Relaxed crystal structures

Sm2Au2Hg (P4/mbm), relaxed in r2SCAN+rVV10:
{"group": "P4/mbm", "cell": {"a": 7.934, "c": 3.782}, "sites": [["Sm", "4g", 0.1729, 0.6729, 0], ["Au", "4h", 0.373, 0.873, 0.5], ["Hg", "2b", 0, 0, 0.5]]}

Sm2Au2Cd (P4/mbm), relaxed in r2SCAN+rVV10:
{"group": "P4/mbm", "cell": {"a": 7.927, "c": 3.811}, "sites": [["Sm", "4g", 0.1711, 0.6711, 0], ["Au", "4h", 0.3709, 0.8709, 0.5], ["Cd", "2b", 0, 0, 0.5]]}

Sr2Au2Hg (P4/mbm), relaxed in r2SCAN+rVV10:
{"group": "P4/mbm", "cell": {"a": 8.14, "c": 4.123}, "sites": [["Sr", "4g", 0.1764, 0.6764, 0], ["Au", "4h", 0.3772, 0.8772, 0.5], ["Hg", "2b", 0, 0, 0.5]]}

Ca2Au2Hg (P4/mbm), relaxed in r2SCAN+rVV10:
{"group": "P4/mbm", "cell": {"a": 7.856, "c": 3.855}, "sites": [["Ca", "4g", 0.1729, 0.6729, 0], ["Au", "4h", 0.3733, 0.8733, 0.5], ["Hg", "2b", 0, 0, 0.5]]}

Tb2Au2In (P4/mbm), relaxed in r2SCAN+rVV10:
{"group": "P4/mbm", "cell": {"a": 7.893, "c": 3.7}, "sites": [["Tb", "4g", 0.1701, 0.6701, 0], ["Au", "4h", 0.3717, 0.8717, 0.5], ["In", "2b", 0, 0, 0.5]]}

Sm2Cu2Cd (P4/mbm), relaxed in r2SCAN+rVV10:
{"group": "P4/mbm", "cell": {"a": 7.585, "c": 3.737}, "sites": [["Sm", "4g", 0.1753, 0.6753, 0], ["Cu", "4h", 0.3814, 0.8814, 0.5], ["Cd", "2b", 0, 0, 0.5]]}

Sm2Pd2Cd (P4/mbm), relaxed in r2SCAN+rVV10:
{"group": "P4/mbm", "cell": {"a": 7.686, "c": 3.796}, "sites": [["Sm", "4g", 0.1738, 0.6738, 0], ["Pd", "4h", 0.3722, 0.8722, 0.5], ["Cd", "2b", 0, 0, 0.5]]}
